Relaxed crystal structures

AgTaS3 (Cmcm), relaxed in r2SCAN+rVV10:
{"group": "Cmcm", "cell": {"a": 3.37, "b": 14.009, "c": 7.773}, "sites": [["Ag", "4a", 0, 0, 0], ["Ta", "4c", 0, 0.2624, 0.25], ["S", "4c", 0, 0.8967, 0.25], ["S", "8f", 0, 0.6723, 0.0702]]}

AgLuS2 (I41md), relaxed in r2SCAN+rVV10:
{"group": "I4_1md", "cell": {"a": 5.321, "c": 11.684}, "sites": [["Lu", "4a", 0, 0, 0], ["Ag", "4a", 0, 0, 0.5341], ["S", "4a", 0, 0, 0.2268], ["S", "4a", 0, 0, 0.7697]]}

AgScS2 (R-3m), relaxed in r2SCAN+rVV10:
{"group": "R-3m", "cell": {"a": 3.759, "c": 18.788}, "sites": [["Ag", "3a", 0, 0, 0], ["Sc", "3b", 0, 0, 0.5], ["S", "6c", 0, 0, 0.2421]]}

AgLuS2 (R-3m), relaxed in r2SCAN+rVV10:
{"group": "R-3m", "cell": {"a": 3.896, "c": 18.571}, "sites": [["Ag", "3a", 0, 0, 0], ["Lu", "3b", 0, 0, 0.5], ["S", "6c", 0, 0, 0.2453]]}

AgScS2 (P-3m1), relaxed in r2SCAN+rVV10:
{"group": "P-3m1", "cell": {"a": 3.701, "c": 6.399}, "sites": [["Sc", "1a", 0, 0, 0], ["Ag", "1b", 0, 0, 0.5], ["S", "2d", "1/3", "2/3", 0.2276]]}

AgSbS2 (R-3m), relaxed in r2SCAN+rVV10:
{"group": "R-3m", "cell": {"a": 3.932, "c": 18.754}, "sites": [["Ag", "3a", 0, 0, 0], ["Sb", "3b", 0, 0, 0.5], ["S", "6c", 0, 0, 0.2508]]}

Ag2MgSnS4 (P2/m), relaxed in r2SCAN+rVV10:
{"group": "P2/m", "cell": {"a": 6.44, "b": 3.737, "c": 6.705, "beta": 109.76}, "sites": [["Ag", "1a", 0, 0, 0], ["Ag", "1e", 0.5, 0.5, 0], ["Mg", "1f", 0, 0.5, 0.5], ["Sn", "1g", 0.5, 0, 0.5], ["S", "2m", 0.7481, 0, 0.2732], ["S", "2n", 0.2465, 0.5, 0.266]]}

Ag2MgHfS4 (P2/m), relaxed in r2SCAN+rVV10:
{"group": "P2/m", "cell": {"a": 6.446, "b": 3.718, "c": 6.595, "beta": 105.03}, "sites": [["Ag", "1a", 0, 0, 0], ["Ag", "1e", 0.5, 0.5, 0], ["Mg", "1f", 0, 0.5, 0.5], ["Hf", "1g", 0.5, 0, 0.5], ["S", "2m", 0.7692, 0, 0.2772], ["S", "2n", 0.2764, 0.5, 0.278]]}

YAgS2 (I41md), relaxed in r2SCAN+rVV10:
{"group": "I4_1md", "cell": {"a": 5.412, "c": 11.809}, "sites": [["Ag", "4a", 0, 0, 0], ["Y", "4a", 0, 0, 0.4657], ["S", "4a", 0, 0, 0.2325], ["S", "4a", 0, 0, 0.6954]]}

CaY2Ag2S5 (Cm), relaxed in PBEsol:
{"group": "Cm", "cell": {"a": 13.545, "b": 4.001, "c": 10.286, "beta": 127.94}, "sites": [["Ca", "2a", 0, 0, 0], ["Ag", "2a", 0.8095, 0, 0.1344], ["Y", "2a", 0.5838, 0, 0.3947], ["Ag", "2a", 0.4105, 0, 0.5605], ["Y", "2a", 0.1623, 0, 0.7795], ["S", "2a", 0.1815, 0, 0.3354], ["S", "2a", -0.0329, 0, 0.4515], ["S", "2a", 0.7587, 0, 0.7166], ["S", "2a", 0.5739, 0, 0.8771], ["S", "2a", 0.3927, 0, 0.0704]]}

AgRhS2 (R-3m), relaxed in r2SCAN:
{"group": "R-3m", "cell": {"a": 3.534, "c": 21.439}, "sites": [["Ag", "3a", 0, 0, 0], ["Rh", "3b", 0, 0, 0.5], ["S", "6c", 0, 0, 0.1107]]}

LiAgZnS2 (P3m1), relaxed in r2SCAN:
{"group": "P3m1", "cell": {"a": 3.966, "c": 6.443}, "sites": [["Ag", "1a", 0, 0, 0], ["S", "1b", "1/3", "2/3", 0.2176], ["S", "1c", "2/3", "1/3", 0.6986], ["Li", "1c", "2/3", "1/3", 0.3023], ["Zn", "1b", "1/3", "2/3", 0.5824]]}

LiAgMgS2 (P3m1), relaxed in r2SCAN:
{"group": "P3m1", "cell": {"a": 4.131, "c": 6.287}, "sites": [["Ag", "1a", 0, 0, 0], ["S", "1b", "1/3", "2/3", 0.1894], ["S", "1c", "2/3", "1/3", 0.679], ["Li", "1c", "2/3", "1/3", 0.2686], ["Mg", "1b", "1/3", "2/3", 0.5833]]}

LiAgZnS2 (P2/m), relaxed in r2SCAN+rVV10:
{"group": "P2/m", "cell": {"a": 6.956, "b": 3.903, "c": 6.403, "beta": 88.63}, "sites": [["Ag", "1a", 0, 0, 0], ["Ag", "1e", 0.5, 0.5, 0], ["Zn", "2m", 0.6703, 0, 0.3618], ["Li", "2n", 0.1671, 0.5, 0.352], ["S", "2m", 0.347, 0, 0.2627], ["S", "2n", 0.8362, 0.5, 0.2547]]}

YAgS2 (R-3m), relaxed in r2SCAN+rVV10:
{"group": "R-3m", "cell": {"a": 3.994, "c": 18.323}, "sites": [["Ag", "3a", 0, 0, 0], ["Y", "3b", 0, 0, 0.5], ["S", "6c", 0, 0, 0.2475]]}
